Relaxed structures: CdSe/Zn0.3125Mg0.6875Te on ZnTe(001)

Each layer is strained to the substrate's lattice, and an alloy is one quasirandom cell.

Bulk Zn0.3125Mg0.6875Te, strained in its (001) plane (11 Mg, 16 Te and 5 Zn atoms), relaxed in r2SCAN+rVV10:
32
Lattice="8.6083 0 0 0 8.6083 0 0 0 13.2916" pbc="T T T"
Zn 0.02 0.026 0.827
Zn 4.329 0.034 0.818
Mg 4.304 4.291 0.844
Zn 8.598 4.268 0.832
Te 2.173 8.607 2.334
Te 6.472 0.075 2.383
Te 2.074 4.304 2.42
Te 6.526 4.242 2.467
Zn 6.464 2.139 4.047
Mg 2.126 2.125 4.074
Mg 2.129 6.482 4.082
Mg 6.474 6.484 4.089
Te 8.525 2.138 5.706
Te 4.371 2.157 5.675
Te 0.008 6.459 5.827
Te 4.293 6.451 5.791
Mg 4.283 0.045 7.456
Mg 8.607 0.042 7.489
Mg 0 4.256 7.49
Mg 4.299 4.262 7.484
Te 2.142 0.089 9.226
Te 2.151 4.228 9.25
Te 6.455 4.289 9.187
Te 6.444 8.595 9.157
Zn 2.149 2.145 10.889
Mg 6.484 2.122 10.873
Mg 2.125 6.48 10.876
Mg 6.477 6.458 10.875
Te 0.073 2.148 12.54
Te 4.251 2.097 12.473
Te 8.596 6.449 12.634
Te 4.312 6.528 12.551

A superlattice of the two layers (24 Cd, 15 Mg, 24 Se, 24 Te and 9 Zn atoms), relaxed in r2SCAN:
96
Lattice="8.6083 0 0 0 8.6083 0 0 0 38.3532" pbc="T T T"
Cd 4.323 0.024 0.714
Cd 4.325 4.275 0.707
Cd 8.596 4.272 0.72
Cd 8.595 0.024 0.753
Se 2.165 0.016 2.268
Se 6.448 0.004 2.305
Se 2.16 4.283 2.254
Se 6.456 4.293 2.29
Cd 2.156 2.153 3.839
Cd 2.156 6.45 3.799
Cd 6.455 6.449 3.835
Cd 6.455 2.153 3.853
Se 0.005 2.15 5.387
Se 4.302 2.15 5.392
Se 0.011 6.453 5.366
Se 4.296 6.453 5.371
Cd 0.003 4.308 6.927
Cd 4.303 4.307 6.929
Cd 0.003 8.6 6.928
Cd 4.303 8.6 6.93
Se 2.153 4.303 8.475
Se 6.456 4.304 8.473
Se 2.153 8.604 8.479
Se 6.457 8.604 8.477
Cd 2.155 2.152 10.023
Cd 6.452 2.152 10.024
Cd 2.156 6.451 10.024
Cd 6.453 6.451 10.026
Se 0.002 2.162 11.566
Se 4.301 2.156 11.58
Se 0.002 6.443 11.564
Se 4.302 6.451 11.578
Cd 0.005 4.305 13.132
Cd 4.297 4.305 13.139
Cd 0.005 8.606 13.091
Cd 4.296 8.606 13.124
Se 6.47 8.605 14.636
Se 2.148 4.316 14.702
Se 6.458 4.309 14.677
Se 2.134 8.599 14.662
Cd 2.126 2.134 16.215
Cd 6.476 2.133 16.193
Cd 6.478 6.477 16.21
Cd 2.12 6.477 16.257
Se 4.312 2.078 17.724
Se 8.593 2.155 17.798
Se 4.322 6.547 17.753
Se 8.579 6.457 17.833
Mg 4.324 4.302 19.03
Zn 4.328 0.024 19.103
Zn 8.582 0.02 19.116
Zn 8.577 4.286 19.125
Te 2.105 4.312 20.638
Te 2.154 8.606 20.588
Te 6.45 0.053 20.685
Te 6.493 4.261 20.737
Mg 2.139 2.144 22.308
Zn 6.46 2.148 22.309
Mg 2.139 6.468 22.33
Mg 6.465 6.472 22.387
Te 4.364 2.153 23.938
Te 8.542 2.144 23.951
Te 0.024 6.454 24.078
Te 4.278 6.455 24.061
Mg 0.007 0.037 25.727
Mg 4.282 0.04 25.723
Mg 0.015 4.257 25.735
Mg 4.293 4.265 25.733
Te 6.46 4.3 27.425
Te 6.455 8.599 27.403
Te 2.138 0.08 27.482
Te 2.154 4.233 27.502
Zn 2.144 2.146 29.138
Mg 6.479 2.132 29.107
Mg 2.133 6.473 29.138
Mg 6.475 6.463 29.124
Te 4.253 2.095 30.719
Te 0.064 2.155 30.79
Te 4.317 6.526 30.811
Te 8.595 6.454 30.886
Zn 0.021 0.032 32.378
Zn 4.327 0.036 32.371
Mg 4.302 4.28 32.385
Zn 8.596 4.272 32.385
Te 2.172 0.005 33.897
Te 6.472 0.084 33.936
Te 6.519 4.237 34.02
Te 2.078 4.304 33.976
Mg 2.137 2.133 35.641
Zn 6.469 2.14 35.621
Mg 2.139 6.479 35.643
Mg 6.477 6.486 35.625
Te 4.379 2.146 37.234
Te 8.534 2.131 37.267
Te 4.314 6.458 37.313
Te 8.607 6.469 37.349
